Relaxed surfaces of Sr4IrZn3 (Pm)

Miller indices refer to the conventional cell with roughly a = 8.4 Å, b = 4.5 Å, c = 6.3 Å, beta = 90.3°. A slab's termination, or an adsorbate's site, needn't be the most stable one. Unless it was free, the lattice is the bulk crystal's, which may come from another functional.

A (101) slab (2 Ir, 8 Sr and 6 Zn atoms), relaxed in r2SCAN with the first 6 atoms held:
16
Lattice="4.4096 0 0 0 10.4932 0 0 0 24.7191" pbc="T T F"
Ir 0 5.436 10.355
Sr 2.205 7.733 10.885
Sr 2.205 3.621 11.91
Sr 0 0.142 12.809
Sr 0 6.284 13.795
Zn 2.205 8.677 14.269
Sr 0 7.074 7.846
Sr 0 2.756 8.723
Zn 2.205 5.13 9.165
Zn 0 9.987 9.589
Zn 2.205 0.564 10.107
Zn 0 2.965 14.704
Zn 2.205 4.065 15.172
Ir 0 8.896 15.388
Sr 2.205 0.656 16.201
Sr 2.205 7.264 16.974

A (101) slab (2 Ir, 8 Sr and 6 Zn atoms), relaxed in r2SCAN with the first 8 atoms held:
16
Lattice="4.4096 0 0 0 10.4932 0 0 0 24.7191" pbc="T T F"
Sr 0 7.074 6.596
Sr 0 2.756 7.473
Zn 2.205 5.13 7.915
Zn 0 9.987 8.339
Zn 2.205 0.564 8.857
Ir 0 5.436 9.105
Sr 2.205 7.733 9.635
Sr 2.205 3.621 10.66
Sr 0 0.214 11.543
Sr 0 6.274 12.561
Zn 2.205 8.719 12.925
Zn 0 2.991 13.46
Zn 2.205 4.081 13.932
Ir 0 8.922 14.07
Sr 2.205 0.677 14.917
Sr 2.205 7.326 15.673

A (101) slab with H2O added as an adsorbate (2 H, 4 Ir, 1 O, 16 Sr and 12 Zn atoms), relaxed in r2SCAN with the first 16 atoms held:
35
Lattice="8.8193 0 0 0 10.4932 0 0 0 24.7191" pbc="T T F"
Sr 0 7.074 6.596
Sr 4.41 7.074 6.596
Sr 0 2.756 7.473
Sr 4.41 2.756 7.473
Zn 2.205 5.13 7.915
Zn 6.614 5.13 7.915
Zn 0 9.987 8.339
Zn 4.41 9.987 8.339
Zn 2.205 0.564 8.857
Zn 6.614 0.564 8.857
Ir 0 5.436 9.105
Ir 4.41 5.436 9.105
Sr 2.205 7.733 9.635
Sr 6.614 7.733 9.635
Sr 2.205 3.621 10.66
Sr 6.614 3.621 10.66
Sr 0 0.223 11.526
Sr 4.41 0.23 11.528
Sr 4.41 6.252 12.466
Sr 0 6.245 12.568
Zn 2.19 8.696 12.911
Zn 6.629 8.696 12.911
Zn 0 3.019 13.442
Zn 4.41 3.023 13.481
Zn 2.209 4.027 13.891
Zn 6.611 4.027 13.891
Ir 4.41 8.915 14.003
Ir 0 8.913 14.054
Sr 2.201 0.68 14.891
Sr 6.618 0.68 14.891
Sr 2.296 7.237 15.641
Sr 6.523 7.237 15.641
H 4.41 4.989 15.683
O 4.41 5.619 16.458
H 4.41 5.022 17.221

A (101) slab with NH3 added as an adsorbate (3 H, 4 Ir, 1 N, 16 Sr and 12 Zn atoms), relaxed in r2SCAN with the first 16 atoms held:
36
Lattice="8.8193 0 0 0 10.4932 0 0 0 24.7191" pbc="T T F"
Sr 2.205 7.264 6.495
Sr 6.614 7.264 6.495
Sr 2.205 0.656 7.268
Sr 6.614 0.656 7.268
Ir 0 8.896 8.081
Ir 4.41 8.896 8.081
Zn 2.205 4.065 8.297
Zn 6.614 4.065 8.297
Zn 0 2.965 8.765
Zn 4.41 2.965 8.765
Zn 2.205 8.677 9.2
Zn 6.614 8.677 9.2
Sr 0 6.284 9.674
Sr 4.41 6.284 9.674
Sr 0 0.142 10.66
Sr 4.41 0.142 10.66
Sr 2.195 3.57 11.497
Sr 6.624 3.57 11.496
Sr 2.207 7.71 12.555
Sr 6.613 7.71 12.555
Ir 0 5.386 13.125
Ir 4.409 5.365 13.134
Zn 2.204 0.482 13.346
Zn 6.616 0.482 13.345
Zn 0 9.944 13.817
Zn 4.41 9.956 13.854
Zn 2.201 5.08 14.27
Zn 6.618 5.079 14.27
Sr 4.409 2.684 14.686
Sr 0.003 2.673 14.779
Sr 0 7.038 15.584
Sr 4.41 7.043 15.599
H 7.988 0.666 16.928
H 0.786 0.674 16.973
N 8.79 1.275 17.086
H 8.761 1.576 18.055

A (101) slab with NH3 added as an adsorbate (3 H, 4 Ir, 1 N, 16 Sr and 12 Zn atoms), relaxed in r2SCAN with the first 16 atoms held:
36
Lattice="8.8193 0 0 0 10.4932 0 0 0 24.7191" pbc="T T F"
Sr 2.205 7.264 6.495
Sr 6.614 7.264 6.495
Sr 2.205 0.656 7.268
Sr 6.614 0.656 7.268
Ir 0 8.896 8.081
Ir 4.41 8.896 8.081
Zn 2.205 4.065 8.297
Zn 6.614 4.065 8.297
Zn 0 2.965 8.765
Zn 4.41 2.965 8.765
Zn 2.205 8.677 9.2
Zn 6.614 8.677 9.2
Sr 0 6.284 9.674
Sr 4.41 6.284 9.674
Sr 0 0.142 10.66
Sr 4.41 0.142 10.66
Sr 2.206 3.57 11.492
Sr 6.614 3.57 11.492
Sr 2.195 7.711 12.562
Sr 6.625 7.711 12.562
Ir 0 5.346 13.102
Ir 4.41 5.354 13.134
Zn 2.213 0.483 13.366
Zn 6.608 0.483 13.368
Zn 0.001 9.963 13.813
Zn 4.41 9.952 13.867
Zn 2.196 5.086 14.272
Zn 6.623 5.086 14.273
Sr 0 2.688 14.679
Sr 4.41 2.68 14.715
Sr 4.409 7.019 15.58
Sr 0.001 7.028 15.667
H 7.993 9.666 16.985
H 0.785 9.663 17.069
N 8.781 9.138 17.362
H 8.727 9.198 18.375
